Relaxed crystal structures

RbBeBr3 (Immm), relaxed in r2SCAN+rVV10:
{"group": "Immm", "cell": {"a": 8.907, "b": 7.294, "c": 9.217}, "sites": [["Rb", "4f", 0.2398, 0.5, 0], ["Be", "4i", 0, 0, 0.153], ["Br", "4e", 0.1949, 0, 0], ["Br", "8l", 0, 0.2477, 0.2759]]}

LiBeBr3 (C2/c), relaxed in r2SCAN+rVV10:
{"group": "C2/c", "cell": {"a": 12.45, "b": 11.555, "c": 6.449, "beta": 102.82}, "sites": [["Li", "4e", 0, 0.8965, 0.25], ["Li", "4e", 0, 0.2691, 0.25], ["Be", "8f", 0.3011, 0.0848, 0.2093], ["Br", "8f", 0.1218, 0.0866, 0.1392], ["Br", "8f", 0.3715, 0.2379, 0.3726], ["Br", "8f", 0.361, 0.0704, 0.906]]}

LiBeBr3 (C2/m), relaxed in r2SCAN+rVV10:
{"group": "C2/m", "cell": {"a": 16.981, "b": 3.698, "c": 7.31, "beta": 101.1}, "sites": [["Li", "4i", 0.3475, 0, 0.6846], ["Be", "4i", 0.0939, 0, 0.7971], ["Br", "4i", 0.163, 0, 0.0743], ["Br", "4i", 0.5153, 0, 0.7547], ["Br", "4i", 0.1683, 0, 0.5854]]}

LiSrBr3 (Cmcm), relaxed in r2SCAN+rVV10:
{"group": "Cmcm", "cell": {"a": 4.176, "b": 12.971, "c": 9.702}, "sites": [["Sr", "4c", 0, 0.2542, 0.25], ["Li", "4a", 0, 0, 0], ["Br", "4c", 0, 0.9273, 0.25], ["Br", "8f", 0, 0.6401, 0.4404]]}

LiBeBr3 (P42/mnm), relaxed in r2SCAN+rVV10:
{"group": "P4_2/mnm", "cell": {"a": 5.633, "c": 16.23}, "sites": [["Li", "4d", 0, 0.5, 0.25], ["Be", "4e", 0, 0, 0.0847], ["Br", "4g", 0.2151, -0.2151, 0], ["Br", "8j", 0.2307, 0.2307, 0.1581]]}

LiBeBr3 (C2221), relaxed in r2SCAN+rVV10:
{"group": "C222_1", "cell": {"a": 15.325, "b": 5.883, "c": 5.544}, "sites": [["Li", "4a", 0.7553, 0, 0], ["Be", "4a", 0.0765, 0, 0], ["Br", "4b", 0, 0.7868, 0.25], ["Br", "8c", 0.1551, 0.2341, 0.2168]]}

NaBeBr3 (C2/c), relaxed in r2SCAN+rVV10:
{"group": "C2/c", "cell": {"a": 12.963, "b": 12.18, "c": 6.642, "beta": 101.98}, "sites": [["Na", "4e", 0, 0.8993, 0.25], ["Na", "4e", 0, 0.2912, 0.25], ["Be", "8f", 0.2949, 0.0838, 0.22], ["Br", "8f", 0.1248, 0.0889, 0.1599], ["Br", "8f", 0.3632, 0.2322, 0.3564], ["Br", "8f", 0.3543, 0.0594, 0.9243]]}
